Relaxed surfaces of Sr2AlGa (P63/mmc)

Miller indices refer to the conventional cell with roughly a = 4.4 Å, c = 16.8 Å. A slab's termination, or an adsorbate's site, needn't be the most stable one. Unless it was free, the lattice is the bulk crystal's, which may come from another functional.

A (0001) slab (2 Al, 2 Ga and 4 Sr atoms), relaxed in r2SCAN+rVV10:
8
Lattice="4.3904 0 0 -2.1952 3.8022 0 0 0 28.3302" pbc="T T F"
Sr 0 2.535 7.778
Al 0 0 9.962
Ga 2.195 1.267 9.972
Sr 0 2.535 12.242
Sr 2.195 1.267 16.089
Al 0 0 18.368
Ga 0 2.535 18.358
Sr 2.195 1.267 20.552
